Relaxed surfaces of Ni5Cu3 (R-3m)

Miller indices refer to the conventional cell with roughly a = 5.0 Å, c = 12.3 Å. A slab's termination, or an adsorbate's site, needn't be the most stable one. Unless it was free, the lattice is the bulk crystal's, which may come from another functional.

A (0001) slab (9 Cu and 15 Ni atoms, net moment 9 μB), relaxed in r2SCAN with the first 12 atoms held:
24
Lattice="4.952 0 0 -2.476 4.2886 0 0 0 24.3007" pbc="T T F"
Cu -1.237 2.145 5.805
Cu 1.237 2.145 5.805
Cu 0 4.288 5.805
Ni 0 0 5.915
Ni 2.476 1.43 7.831
Ni 0 1.435 7.857
Ni -1.233 3.571 7.857
Ni 1.233 3.571 7.857
Cu 1.238 0.715 9.884
Cu 3.714 0.715 9.884
Ni 0 2.859 9.884
Cu 2.476 2.859 9.884
Ni 0 0 11.916
Ni 2.476 0 11.916
Ni -1.238 2.144 11.916
Ni 1.238 2.144 11.916
Cu 0 1.431 13.945
Cu -1.236 3.573 13.945
Cu 1.236 3.573 13.945
Ni 2.476 1.43 13.968
Ni 1.255 0.724 15.959
Ni 3.697 0.724 15.959
Ni 2.476 2.84 15.959
Ni 0 2.859 15.982

A (0001) slab with C added as an adsorbate (1 C, 27 Cu and 45 Ni atoms, net moment 24.3 μB), relaxed in r2SCAN with the first 36 atoms held:
73
Lattice="0 8.5772 0 -7.4281 4.2886 0 0 0 24.3007" pbc="T T F"
Cu -3.715 2.145 5.805
Cu -1.237 2.145 5.805
Cu -4.952 4.288 5.805
Cu 0 4.288 5.805
Cu -6.191 6.433 5.805
Cu -3.713 6.433 5.805
Cu -1.239 6.433 5.805
Cu -2.476 8.576 5.805
Cu -6.189 10.722 5.805
Ni 0 0 5.915
Ni -2.476 4.289 5.915
Ni -4.952 8.577 5.915
Ni -2.476 1.43 7.831
Ni -4.952 5.718 7.831
Ni 0 5.718 7.831
Ni 0 1.435 7.857
Ni -6.185 3.571 7.857
Ni -3.719 3.571 7.857
Ni -1.233 3.571 7.857
Ni -2.476 5.724 7.857
Ni -6.195 7.86 7.857
Ni -3.709 7.86 7.857
Ni -1.243 7.86 7.857
Ni -4.952 10.012 7.857
Cu -1.238 0.715 9.884
Ni -4.952 2.859 9.884
Cu -2.476 2.859 9.884
Ni 0 2.859 9.884
Cu -6.19 5.003 9.884
Cu -3.714 5.003 9.884
Cu -1.238 5.003 9.884
Cu -4.952 7.148 9.884
Ni -2.476 7.148 9.884
Cu 0 7.148 9.884
Cu -6.19 9.292 9.884
Cu -3.714 9.292 9.884
Ni 0 0 11.916
Ni -3.713 2.145 11.915
Ni -1.238 2.144 11.92
Ni -4.954 4.29 11.915
Ni -2.476 4.288 11.913
Ni 0 4.29 11.922
Ni -6.19 6.433 11.92
Ni -3.715 6.433 11.915
Ni -1.233 6.434 11.919
Ni -4.952 8.577 11.913
Ni -2.474 8.579 11.915
Ni -6.195 10.723 11.919
Cu 0 1.434 13.945
Cu -3.724 3.582 13.938
Cu -2.473 5.723 13.937
Cu -3.705 7.871 13.938
Cu -4.955 10.012 13.937
Ni -2.482 1.443 13.958
Cu -6.19 3.581 13.952
Cu -1.238 3.572 13.954
Ni -4.946 5.731 13.958
Ni 0 5.717 13.972
Cu -6.19 7.861 13.954
Cu -1.238 7.87 13.952
Ni -2.513 2.859 15.953
Ni 0 2.931 16.038
Ni -6.121 4.968 16.007
Ni -3.706 5.009 15.951
Ni -1.234 5.03 15.96
Ni -4.915 7.148 15.953
Ni -2.49 7.132 15.978
Ni 0 7.092 15.958
Ni -6.194 9.318 15.96
Ni -3.722 9.297 15.951
Ni -1.307 9.257 16.007
Ni -4.939 11.421 15.978
C 0 1.418 16.9

A (0001) slab with C added as an adsorbate (1 C, 27 Cu and 45 Ni atoms, net moment 24.3 μB), relaxed in r2SCAN with the first 36 atoms held:
73
Lattice="0 8.5772 0 -7.4281 4.2886 0 0 0 24.3007" pbc="T T F"
Cu -3.715 2.145 5.805
Cu -1.237 2.145 5.805
Cu -4.952 4.288 5.805
Cu 0 4.288 5.805
Cu -6.191 6.433 5.805
Cu -3.713 6.433 5.805
Cu -1.239 6.433 5.805
Cu -2.476 8.576 5.805
Cu -6.189 10.722 5.805
Ni 0 0 5.915
Ni -2.476 4.289 5.915
Ni -4.952 8.577 5.915
Ni -2.476 1.43 7.831
Ni -4.952 5.718 7.831
Ni 0 5.718 7.831
Ni 0 1.435 7.857
Ni -6.185 3.571 7.857
Ni -3.719 3.571 7.857
Ni -1.233 3.571 7.857
Ni -2.476 5.724 7.857
Ni -6.195 7.86 7.857
Ni -3.709 7.86 7.857
Ni -1.243 7.86 7.857
Ni -4.952 10.012 7.857
Cu -1.238 0.715 9.884
Ni -4.952 2.859 9.884
Cu -2.476 2.859 9.884
Ni 0 2.859 9.884
Cu -6.19 5.003 9.884
Cu -3.714 5.003 9.884
Cu -1.238 5.003 9.884
Cu -4.952 7.148 9.884
Ni -2.476 7.148 9.884
Cu 0 7.148 9.884
Cu -6.19 9.292 9.884
Cu -3.714 9.292 9.884
Ni 0 0 11.93
Ni -3.715 2.145 11.913
Ni -1.236 2.14 11.92
Ni -4.956 4.289 11.92
Ni -2.476 4.289 11.911
Ni 0 4.288 11.913
Ni -6.192 6.429 11.92
Ni -3.714 6.433 11.913
Ni -1.235 6.436 11.92
Ni -4.952 8.577 11.911
Ni -2.472 8.578 11.92
Ni -6.193 10.725 11.92
Cu -3.718 3.577 13.939
Cu -1.239 3.569 13.939
Cu -2.471 5.72 13.939
Cu -6.189 7.857 13.939
Cu -3.71 7.866 13.939
Cu -4.957 10.008 13.939
Ni -2.485 1.435 13.954
Cu 0 1.432 13.967
Cu -6.187 3.572 13.967
Ni -4.943 5.723 13.954
Ni 0 5.708 13.954
Cu -1.241 7.861 13.967
Ni -2.48 2.851 15.947
Ni -3.719 5.011 15.947
Ni -1.229 5.004 15.947
Ni -4.948 7.139 15.947
Ni -6.199 9.293 15.947
Ni -3.709 9.299 15.947
Ni -1.291 0.745 16.045
Ni -4.91 2.835 15.984
Ni 0 2.907 15.984
Ni -6.137 5.034 16.045
Ni -2.518 7.124 15.984
Ni 0 7.086 16.045
C 0 0 16.955

A (0001) slab with O added as an adsorbate (27 Cu, 45 Ni and 1 O atoms, net moment 26 μB), relaxed in r2SCAN with the first 36 atoms held:
73
Lattice="0 8.5772 0 -7.4281 4.2886 0 0 0 24.3007" pbc="T T F"
Cu -3.715 2.145 5.805
Cu -1.237 2.145 5.805
Cu -4.952 4.288 5.805
Cu 0 4.288 5.805
Cu -6.191 6.433 5.805
Cu -3.713 6.433 5.805
Cu -1.239 6.433 5.805
Cu -2.476 8.576 5.805
Cu -6.189 10.722 5.805
Ni 0 0 5.915
Ni -2.476 4.289 5.915
Ni -4.952 8.577 5.915
Ni -2.476 1.43 7.831
Ni -4.952 5.718 7.831
Ni 0 5.718 7.831
Ni 0 1.435 7.857
Ni -6.185 3.571 7.857
Ni -3.719 3.571 7.857
Ni -1.233 3.571 7.857
Ni -2.476 5.724 7.857
Ni -6.195 7.86 7.857
Ni -3.709 7.86 7.857
Ni -1.243 7.86 7.857
Ni -4.952 10.012 7.857
Cu -1.238 0.715 9.884
Ni -4.952 2.859 9.884
Cu -2.476 2.859 9.884
Ni 0 2.859 9.884
Cu -6.19 5.003 9.884
Cu -3.714 5.003 9.884
Cu -1.238 5.003 9.884
Cu -4.952 7.148 9.884
Ni -2.476 7.148 9.884
Cu 0 7.148 9.884
Cu -6.19 9.292 9.884
Cu -3.714 9.292 9.884
Ni 0 0 11.93
Ni -3.711 2.143 11.909
Ni -1.236 2.138 11.921
Ni -4.959 4.29 11.921
Ni -2.476 4.289 11.903
Ni 0 4.292 11.909
Ni -6.192 6.427 11.921
Ni -3.717 6.431 11.909
Ni -1.234 6.438 11.921
Ni -4.952 8.577 11.903
Ni -2.47 8.579 11.921
Ni -6.194 10.726 11.921
Cu -3.715 3.574 13.926
Cu -1.237 3.573 13.926
Cu -2.475 5.719 13.926
Cu -6.191 7.861 13.926
Cu -3.713 7.862 13.926
Cu -4.953 10.008 13.926
Ni -2.475 1.429 13.97
Cu 0 1.43 13.976
Cu -6.19 3.574 13.976
Ni -4.953 5.718 13.97
Ni 0 5.719 13.97
Cu -1.238 7.862 13.976
Ni -2.471 2.85 15.936
Ni -3.724 5.003 15.936
Ni -1.233 5.012 15.936
Ni -4.957 7.139 15.936
Ni -6.195 9.301 15.936
Ni -3.704 9.292 15.936
Ni -1.295 0.748 16.049
Ni -4.902 2.83 15.963
Ni 0 2.917 15.963
Ni -6.133 5.036 16.049
Ni -2.526 7.119 15.963
Ni 0 7.082 16.049
O 0 0 17.08

A (0001) slab with O added as an adsorbate (27 Cu, 45 Ni and 1 O atoms, net moment 25.9 μB), relaxed in r2SCAN with the first 36 atoms held:
73
Lattice="0 8.5772 0 -7.4281 4.2886 0 0 0 24.3007" pbc="T T F"
Cu -3.715 2.145 5.805
Cu -1.237 2.145 5.805
Cu -4.952 4.288 5.805
Cu 0 4.288 5.805
Cu -6.191 6.433 5.805
Cu -3.713 6.433 5.805
Cu -1.239 6.433 5.805
Cu -2.476 8.576 5.805
Cu -6.189 10.722 5.805
Ni 0 0 5.915
Ni -2.476 4.289 5.915
Ni -4.952 8.577 5.915
Ni -2.476 1.43 7.831
Ni -4.952 5.718 7.831
Ni 0 5.718 7.831
Ni 0 1.435 7.857
Ni -6.185 3.571 7.857
Ni -3.719 3.571 7.857
Ni -1.233 3.571 7.857
Ni -2.476 5.724 7.857
Ni -6.195 7.86 7.857
Ni -3.709 7.86 7.857
Ni -1.243 7.86 7.857
Ni -4.952 10.012 7.857
Cu -1.238 0.715 9.884
Ni -4.952 2.859 9.884
Cu -2.476 2.859 9.884
Ni 0 2.859 9.884
Cu -6.19 5.003 9.884
Cu -3.714 5.003 9.884
Cu -1.238 5.003 9.884
Cu -4.952 7.148 9.884
Ni -2.476 7.148 9.884
Cu 0 7.148 9.884
Cu -6.19 9.292 9.884
Cu -3.714 9.292 9.884
Ni -3.713 2.144 11.92
Ni -1.236 2.139 11.917
Ni -7.427 4.288 11.921
Ni -4.953 4.288 11.924
Ni -2.477 4.285 11.91
Ni 0 4.292 11.914
Ni -6.19 6.429 11.914
Ni -3.717 6.431 11.914
Ni -1.235 6.435 11.914
Ni -4.95 8.58 11.91
Ni -2.47 8.578 11.917
Ni -6.19 10.722 11.924
Cu -1.234 3.568 13.935
Cu -2.467 5.719 13.926
Cu -6.187 7.854 13.926
Cu -3.707 7.862 13.935
Ni -2.474 1.429 13.96
Cu -6.187 3.572 13.96
Cu -3.719 3.569 13.955
Cu -7.416 5.714 13.957
Ni -4.945 5.717 13.962
Cu -1.228 7.854 13.957
Ni -7.423 10.001 13.962
Cu -4.95 10.013 13.955
Ni -1.297 0.749 15.947
Ni -2.468 2.844 15.948
Ni -3.681 5.04 15.936
Ni -1.224 5.005 15.938
Ni -4.947 7.135 15.938
Ni -6.205 9.245 15.936
Ni -3.697 9.293 15.948
Ni -0.002 2.864 15.966
Ni -6.178 5.062 16.046
Ni -2.481 7.147 15.966
Ni -0.045 7.108 16.046
Ni -4.906 2.833 16.072
O -6.201 3.58 17.101
